Relaxed structures from a DFT study of Mg on Ga's site at the As core of the 90° Shockley partial in GaAs (F-43m)

They can include metastable forms and reference structures, such as a clean host or a free molecule. Learned potentials proposed many of the starting structures, and made any amorphous part.

The defect in the dipole's cell (As288Ga287Mg, charge -2, net moment 1 μB), relaxed in r2SCAN:
576
Lattice="19.6274 -19.6999 0.0151 21.968 19.6999 -0.0305 0 0 16.0337" pbc="T T T"
Ga 22.725 -15.997 0.009
As 15.675 -13.539 0.015
As 22.626 -13.539 0.008
Ga 17.989 -12.718 0.011
As 17.968 -10.254 0.01
As 10.971 -10.235 0.006
As 24.88 -10.234 0.003
Ga 20.285 -9.439 0.008
As 20.319 -6.981 0.011
As 27.203 -6.986 0.005
Ga 22.634 -6.156 0.008
Ga 29.507 -6.187 0.021
Ga 8.596 -6.115 0.015
Ga 15.701 -6.141 0.002
As 8.503 -3.658 0.015
As 15.827 -3.684 -0.002
As 22.746 -3.701 0.012
As 29.556 -3.739 0.014
Ga 3.813 -2.867 0.01
Ga 18.186 -2.872 0.006
Ga 25.06 -2.865 0.002
As 18.522 -0.428 0.006
Ga 1.113 0.415 0.016
Ga 20.842 0.416 -0.007
As 21.135 2.865 0.004
As 14.358 2.999 -0.006
Ga 16.641 3.747 0.004
Ga 23.469 3.698 0.003
As 30.608 6.076 0.027
As 16.713 6.182 0.008
As 23.584 6.156 0.003
Ga 19.007 6.987 0.001
Ga 25.918 6.969 0.007
Ga 32.948 6.976 0.018
As 12.134 9.414 -0.012
As 19.027 9.433 0.001
As 25.951 9.433 -0.001
Ga 14.432 10.207 0.025
Ga 21.325 10.26 -0.007
Ga 28.28 10.253 0.008
As 21.285 12.714 -0.015
As 28.249 12.721 -0.009
Ga 16.689 13.469 -0.013
Ga 23.587 13.54 -0.016
As 23.478 15.995 -0.027
As 3.454 -0.416 0.075
Ga 7.91 0.399 0.057
Ga 30.525 3.566 0.087
As 14.407 12.643 0.062
Ga 31.867 -3.002 0.191
Ga 13.884 0.617 0.273
As 32.413 -0.617 0.671
Ga 11.641 0.61 1.306
As 34.721 -0.586 1.72
Ga 12.178 -6.05 1.943
As 12.239 -3.567 1.853
As 28.696 -0.492 1.95
As 10.97 2.932 1.897
Ga 8.705 7.015 1.948
As 16.983 -16.816 2.003
Ga 19.281 -15.992 2.011
As 19.169 -13.537 2.011
As 26.048 -13.504 1.99
Ga 14.44 -12.729 2.013
Ga 21.472 -12.719 2.01
As 21.438 -10.263 2.009
As 28.308 -10.255 1.992
As 14.477 -10.247 2.008
Ga 30.618 -9.502 2.003
Ga 9.819 -9.388 2.027
Ga 16.802 -9.426 2.015
Ga 23.738 -9.435 2.01
As 30.608 -7.077 2.008
As 16.841 -6.959 2.022
As 23.764 -6.985 2.011
As 9.827 -6.894 2.015
Ga 19.175 -6.152 2.017
Ga 26.068 -6.176 2.006
As 5.028 -3.672 2.023
As 19.296 -3.694 2.026
As 26.149 -3.726 2.005
Ga 35.102 -3 1.991
Ga 21.63 -2.862 2.015
Ga 28.452 -2.938 2.013
Ga 14.681 -2.811 1.983
As 21.916 -0.413 2.019
Ga 17.494 0.406 2.039
Ga 24.253 0.425 1.982
Ga 39.289 0.436 1.964
As 4.244 2.872 1.997
As 17.714 2.863 2.01
As 24.613 2.869 2.008
Mg 34.079 3.516 1.972
Ga 20.017 3.692 2.012
Ga 26.99 3.668 2.011
Ga 6.495 3.755 1.96
Ga 13.212 3.82 1.972
As 20.13 6.148 2.007
As 27.085 6.139 2.011
As 34.098 6.126 1.989
As 13.271 6.238 2.004
Ga 29.445 6.925 2.034
Ga 15.577 6.981 2.012
Ga 22.44 6.981 2.007
As 15.585 9.415 2.023
As 22.476 9.44 2.001
As 29.467 9.422 2.01
Ga 17.874 10.238 2.006
Ga 24.792 10.267 2.001
As 17.837 12.683 2
As 24.765 12.729 1.993
Ga 20.122 13.518 1.992
Ga 27.084 13.566 1.998
As 20.014 15.968 1.976
Ga 22.29 16.815 1.975
As 21.972 19.271 1.981
Ga 32.893 -6.291 2.106
Ga 7.347 -2.791 2.062
As 15.205 -0.401 2.064
Ga 4.653 0.423 2.063
As 31.576 2.695 2.132
As 32.857 -3.864 2.215
As 7.035 -0.337 2.202
Ga 30.938 0.361 2.383
As 11.752 -0.361 3.635
Ga 11.19 -2.75 3.914
As 38.104 -0.438 3.905
Ga 27.627 0.391 3.933
Ga 35.736 0.436 3.888
Ga 9.859 3.804 3.926
As 9.848 6.235 3.944
As 20.447 -16.825 4.013
Ga 22.734 -15.996 4.019
As 15.673 -13.549 4.002
As 22.62 -13.545 4.014
Ga 17.988 -12.725 4.011
Ga 24.91 -12.721 4.009
As 17.971 -10.262 4.012
As 24.866 -10.276 4.011
As 10.974 -10.243 4.036
Ga 27.161 -9.476 4.002
Ga 13.303 -9.387 4.002
Ga 20.288 -9.444 4.014
As 20.326 -6.986 4.015
As 27.157 -7.045 4.01
As 13.322 -6.896 3.985
Ga 29.467 -6.331 4.013
Ga 22.639 -6.156 4.014
Ga 15.678 -6.11 4.024
Ga 8.674 -6 4.026
As 29.451 -3.921 4.002
As 36.239 -3.765 4.009
As 22.753 -3.702 4.014
As 15.772 -3.644 4.037
As 8.7 -3.492 4.03
Ga 3.789 -2.879 4.016
Ga 18.153 -2.853 4.029
Ga 25.069 -2.877 4.009
As 3.451 -0.424 4.016
As 25.32 -0.425 4
Ga 1.135 0.42 3.992
As 35.468 2.844 4.018
As 14.284 2.868 3.961
As 21.143 2.868 4.018
As 7.577 2.999 3.99
Ga 16.58 3.678 4.007
Ga 23.476 3.702 4.013
Ga 37.758 3.682 3.993
As 16.684 6.132 4.013
As 23.595 6.164 4.011
Ga 12.138 7.019 4.005
Ga 18.984 6.956 4.01
Ga 25.929 6.985 4.01
Ga 32.956 6.965 3.979
As 12.131 9.445 4.011
As 19.015 9.408 4.005
As 25.972 9.457 4.004
Ga 14.442 10.194 4.033
Ga 21.314 10.245 4.005
Ga 28.308 10.295 4.006
As 21.277 12.7 3.996
As 28.309 12.782 3.996
Ga 16.69 13.488 4.007
Ga 23.578 13.529 3.994
As 23.462 15.983 3.982
Ga 18.858 16.815 3.97
As 18.497 -0.409 4.094
Ga 14.05 0.394 4.052
Ga 20.839 0.418 4.053
As 28.101 2.822 4.053
Ga 30.52 3.583 4.114
As 30.606 6.084 4.063
As 14.427 12.62 4.066
Ga 31.665 -3.043 4.219
Ga 8.072 0.61 4.29
As 31.135 -0.645 4.723
Ga 10.309 0.601 5.33
As 28.857 -0.624 5.786
As 34.791 -0.495 5.897
Ga 39.262 0.42 5.921
As 10.942 2.924 5.908
As 16.993 -16.824 6.018
Ga 19.291 -15.998 6.025
As 19.165 -13.542 6.018
As 26.046 -13.503 6.027
Ga 14.504 -12.715 6.007
Ga 21.469 -12.723 6.02
As 21.434 -10.267 6.021
As 28.31 -10.259 6.006
As 14.484 -10.24 6.003
Ga 30.612 -9.481 6.033
Ga 9.817 -9.383 6.032
Ga 16.813 -9.429 6.014
Ga 23.734 -9.442 6.014
As 30.603 -7.055 6.041
As 16.853 -6.968 6.013
As 23.757 -6.993 6.02
As 9.825 -6.893 6.032
Ga 19.186 -6.156 6.019
Ga 26.063 -6.199 6.018
Ga 12.174 -6.052 6.009
As 26.128 -3.755 6.022
As 5.003 -3.702 6.012
As 19.314 -3.7 6.018
As 12.226 -3.564 6.008
Ga 28.431 -3.026 5.994
Ga 35.08 -2.95 5.999
Ga 21.651 -2.867 6.023
Ga 7.308 -2.811 6.014
As 21.975 -0.42 6.037
Ga 24.297 0.431 6.027
As 4.239 2.877 6.012
As 17.69 2.861 6.021
As 24.6 2.878 6.029
Ga 13.231 3.715 5.974
Ga 20.008 3.684 6.018
Ga 26.955 3.691 6.026
Ga 34.275 3.661 6.016
Ga 6.501 3.757 6.019
As 20.123 6.143 6.016
As 34.154 6.139 5.993
As 13.257 6.164 5.995
As 27.079 6.155 6.021
Ga 8.71 7.004 5.966
Ga 15.558 6.953 6.017
Ga 22.437 6.972 6.014
Ga 29.431 6.961 6.034
As 15.579 9.392 6.031
As 22.472 9.431 6.009
As 29.459 9.445 6.019
Ga 17.872 10.219 6.008
Ga 24.789 10.254 6.007
As 17.843 12.664 5.999
As 24.755 12.713 5.998
Ga 20.121 13.525 5.997
Ga 27.071 13.543 5.995
As 20.015 15.981 5.979
Ga 22.294 16.824 5.984
As 21.987 19.283 5.963
Ga 32.902 -6.296 6.079
As 32.868 -3.869 6.142
Ga 14.636 -2.782 6.063
As 6.753 -0.401 6.095
Ga 4.474 0.414 6.054
Ga 17.31 0.417 6.088
As 31.918 2.821 6.118
As 14.918 -0.332 6.207
Ga 32.556 0.431 6.39
As 10.2 -0.387 7.638
Ga 10.813 -2.775 7.915
Ga 27.91 0.408 7.949
Ga 35.925 0.378 7.866
Ga 9.875 3.774 7.927
As 20.449 -16.827 8.029
Ga 22.734 -15.996 8.029
As 15.68 -13.539 8.02
As 22.627 -13.538 8.025
Ga 18 -12.717 8.025
Ga 24.908 -12.676 8.019
As 10.982 -10.257 8.034
As 17.969 -10.254 8.025
As 24.881 -10.233 8.021
Ga 13.314 -9.422 8.012
Ga 20.288 -9.436 8.026
Ga 27.185 -9.431 8.01
As 20.326 -6.977 8.028
As 27.205 -6.985 8.024
As 13.354 -6.946 7.991
Ga 22.644 -6.151 8.028
Ga 29.511 -6.195 8.042
Ga 8.596 -6.113 8.036
Ga 15.702 -6.143 8.02
As 36.239 -3.803 7.983
As 8.502 -3.657 8.035
As 15.829 -3.686 8.017
As 22.769 -3.692 8.03
As 29.563 -3.742 8.039
Ga 3.814 -2.867 8.029
Ga 18.189 -2.871 8.027
Ga 25.094 -2.863 8.03
As 18.529 -0.427 8.029
As 25.508 -0.422 7.964
As 38.23 -0.44 7.953
Ga 1.115 0.414 8.035
Ga 20.852 0.416 8.022
As 35.449 2.817 8.021
As 7.634 2.88 7.998
As 21.134 2.866 8.027
As 28.189 2.852 7.993
As 14.356 3 8.012
Ga 16.637 3.75 8.023
Ga 23.467 3.701 8.032
Ga 37.76 3.699 7.995
As 30.607 6.1 8.036
As 9.842 6.207 7.965
As 16.711 6.184 8.026
As 23.585 6.158 8.023
Ga 32.95 6.946 8
Ga 12.139 6.984 7.997
Ga 19.005 6.989 8.019
Ga 25.919 6.969 8.027
As 12.133 9.413 8.009
As 19.025 9.435 8.018
As 25.95 9.433 8.018
Ga 14.435 10.194 8.034
Ga 21.323 10.262 8.012
Ga 28.278 10.253 8.025
As 21.284 12.716 8.004
As 28.249 12.721 8.009
Ga 16.693 13.459 7.998
Ga 23.587 13.542 8.002
As 23.478 15.996 7.991
Ga 18.855 16.798 7.982
As 3.455 -0.417 8.094
Ga 7.911 0.399 8.074
Ga 30.605 3.61 8.077
As 14.413 12.625 8.065
Ga 31.88 -3.024 8.2
Ga 13.88 0.619 8.293
As 32.444 -0.634 8.653
Ga 11.639 0.611 9.324
As 34.718 -0.628 9.737
As 12.238 -3.57 9.87
As 10.968 2.933 9.915
As 16.99 -16.82 10.02
Ga 19.292 -15.989 10.028
As 19.173 -13.535 10.028
As 26.049 -13.503 10.008
Ga 14.474 -12.754 10.029
Ga 21.477 -12.715 10.027
As 14.467 -10.267 10.025
As 21.443 -10.259 10.027
As 28.307 -10.253 10.011
Ga 30.614 -9.496 10.025
Ga 9.822 -9.398 10.045
Ga 16.8 -9.438 10.032
Ga 23.744 -9.427 10.028
As 30.603 -7.071 10.037
As 16.841 -6.968 10.038
As 23.776 -6.976 10.03
As 9.829 -6.901 10.032
Ga 19.178 -6.154 10.034
Ga 26.083 -6.159 10.028
Ga 12.177 -6.054 9.96
As 5.028 -3.672 10.041
As 19.308 -3.694 10.042
As 26.187 -3.705 10.033
Ga 35.117 -3.041 10
Ga 21.648 -2.859 10.032
Ga 14.68 -2.812 9.999
As 28.823 -0.456 10.016
As 21.978 -0.412 10.02
Ga 24.346 0.418 9.987
Ga 39.275 0.426 9.978
As 4.252 2.873 10.014
As 17.71 2.866 10.027
As 24.642 2.868 10.018
Ga 34.159 3.567 10.01
Ga 20.012 3.696 10.03
Ga 27.026 3.654 10.036
Ga 6.501 3.757 9.977
Ga 13.21 3.821 9.99
As 27.095 6.13 10.023
As 34.105 6.071 10.006
As 13.27 6.239 10.022
As 20.128 6.151 10.024
Ga 8.705 7.016 9.966
Ga 15.576 6.983 10.03
Ga 22.439 6.983 10.026
As 15.583 9.416 10.041
As 22.474 9.441 10.019
As 29.467 9.423 10.028
Ga 17.873 10.237 10.023
Ga 24.79 10.268 10.019
As 17.835 12.682 10.016
As 24.764 12.729 10.01
Ga 20.118 13.522 10.008
Ga 27.082 13.566 10.016
As 20.008 15.974 9.991
Ga 22.286 16.815 9.991
As 21.964 19.271 9.996
Ga 32.901 -6.324 10.107
Ga 28.5 -2.909 10.054
Ga 7.346 -2.789 10.08
As 15.203 -0.401 10.08
Ga 4.655 0.424 10.08
Ga 17.492 0.408 10.055
As 31.718 2.781 10.13
Ga 29.448 6.93 10.056
As 32.881 -3.91 10.202
As 7.037 -0.336 10.22
Ga 31.121 0.389 10.411
As 11.751 -0.361 11.651
Ga 11.189 -2.751 11.93
As 38.085 -0.433 11.922
Ga 35.692 0.401 11.879
Ga 9.86 3.805 11.945
As 20.46 -16.825 12.024
Ga 22.744 -15.993 12.033
As 15.676 -13.552 12.032
As 22.624 -13.541 12.032
Ga 17.997 -12.726 12.032
Ga 24.913 -12.715 12.027
As 10.982 -10.269 12.043
As 17.971 -10.264 12.032
As 24.872 -10.268 12.029
Ga 27.166 -9.461 12.02
Ga 13.304 -9.395 12.023
Ga 20.29 -9.443 12.031
As 20.33 -6.985 12.032
As 27.168 -7.027 12.033
As 13.322 -6.903 12
Ga 29.47 -6.279 12.039
Ga 22.644 -6.151 12.032
Ga 15.678 -6.113 12.04
Ga 8.673 -5.999 12.04
As 36.24 -3.776 12.032
As 22.769 -3.697 12.031
As 15.774 -3.646 12.05
As 8.699 -3.492 12.045
Ga 3.787 -2.88 12.032
Ga 18.156 -2.853 12.04
Ga 25.089 -2.867 12.038
As 3.45 -0.424 12.03
As 25.383 -0.421 12.021
Ga 1.133 0.419 12.006
Ga 20.859 0.415 12.046
Ga 27.72 0.368 12.046
As 35.416 2.845 11.986
As 14.282 2.869 11.977
As 21.148 2.867 12.025
As 7.578 3 12.008
Ga 16.577 3.681 12.024
Ga 23.484 3.695 12.021
Ga 37.754 3.684 11.988
As 16.682 6.135 12.032
As 9.848 6.236 11.962
As 23.599 6.159 12.022
Ga 32.95 6.929 12.032
Ga 12.138 7.021 12.023
Ga 18.982 6.958 12.027
Ga 25.934 6.98 12.023
As 12.13 9.446 12.029
As 19.013 9.41 12.024
As 25.972 9.453 12.017
Ga 21.311 10.247 12.022
Ga 28.306 10.292 12.025
As 21.274 12.702 12.012
As 28.309 12.78 12.013
Ga 16.689 13.479 12.026
Ga 23.575 13.529 12.01
As 23.46 15.983 11.998
Ga 18.851 16.816 11.988
As 29.492 -3.866 12.052
As 18.511 -0.41 12.097
Ga 14.048 0.395 12.067
As 28.158 2.817 12.062
As 30.604 6.083 12.087
Ga 14.441 10.196 12.054
As 14.423 12.62 12.088
Ga 31.745 -3.029 12.191
Ga 30.587 3.587 12.155
Ga 8.073 0.611 12.307
As 31.337 -0.663 12.602
Ga 10.309 0.601 13.347
As 34.825 -0.503 13.937
Ga 39.259 0.415 13.939
As 10.942 2.924 13.925
As 16.997 -16.827 14.013
Ga 19.292 -15.998 14.022
As 19.165 -13.542 14.039
As 26.046 -13.501 14.044
Ga 14.502 -12.718 14.041
Ga 21.47 -12.721 14.038
As 21.436 -10.265 14.038
As 28.31 -10.255 14.023
As 14.482 -10.243 14.023
Ga 30.61 -9.472 14.048
Ga 9.816 -9.385 14.039
Ga 16.811 -9.431 14.034
Ga 23.736 -9.435 14.031
As 16.851 -6.969 14.029
As 23.763 -6.986 14.038
As 9.825 -6.894 14.039
Ga 19.184 -6.157 14.034
Ga 26.067 -6.177 14.038
Ga 12.174 -6.053 14.023
As 5.002 -3.702 14.028
As 19.31 -3.702 14.03
As 26.154 -3.735 14.047
As 12.226 -3.565 14.022
Ga 35.082 -2.955 14.023
Ga 21.646 -2.869 14.033
Ga 28.442 -2.908 14.025
Ga 7.307 -2.811 14.029
As 28.918 -0.531 13.955
As 21.967 -0.422 14.039
Ga 24.288 0.424 14.026
As 4.239 2.877 14.029
As 17.692 2.861 14.033
As 24.608 2.873 14.031
Ga 13.232 3.714 13.991
Ga 20.011 3.682 14.027
Ga 26.968 3.689 14.028
Ga 6.501 3.758 14.037
As 20.125 6.142 14.029
As 34.152 6.133 14.037
As 13.258 6.163 14.011
As 27.079 6.154 14.035
Ga 8.71 7.007 13.983
Ga 15.557 6.958 14.037
Ga 22.439 6.969 14.026
As 22.472 9.429 14.023
As 29.46 9.44 14.036
Ga 17.871 10.221 14.028
Ga 24.789 10.252 14.022
As 17.84 12.665 14.022
As 24.754 12.712 14.013
Ga 20.118 13.525 14.013
Ga 27.07 13.542 14.011
As 20.011 15.98 13.995
Ga 22.291 16.823 14
As 21.986 19.282 13.976
As 30.603 -7.046 14.056
Ga 32.9 -6.283 14.104
Ga 14.637 -2.782 14.076
As 6.752 -0.401 14.11
Ga 4.473 0.414 14.069
Ga 17.316 0.416 14.094
Ga 34.268 3.653 14.05
Ga 29.433 6.954 14.07
As 15.577 9.398 14.055
As 32.868 -3.86 14.167
As 14.923 -0.332 14.218
As 31.914 2.804 14.17
Ga 32.576 0.409 14.386
As 10.2 -0.387 15.654
Ga 10.814 -2.775 15.93
Ga 27.749 0.386 15.919
Ga 35.97 0.393 15.864
Ga 9.874 3.774 15.945
As 20.438 -16.826 16.04
Ga 24.906 -12.677 16.036
Ga 13.311 -9.417 16.032
Ga 27.183 -9.43 16.026
As 13.353 -6.942 16.006
As 36.233 -3.794 16.016
As 38.254 -0.452 15.981
As 25.383 -0.424 16.023
As 28.118 2.833 16.016
As 35.512 2.789 15.978
As 7.633 2.88 16.016
Ga 37.765 3.693 15.984
As 9.842 6.207 15.981
Ga 12.14 6.984 16.012
Ga 18.858 16.791 16.005
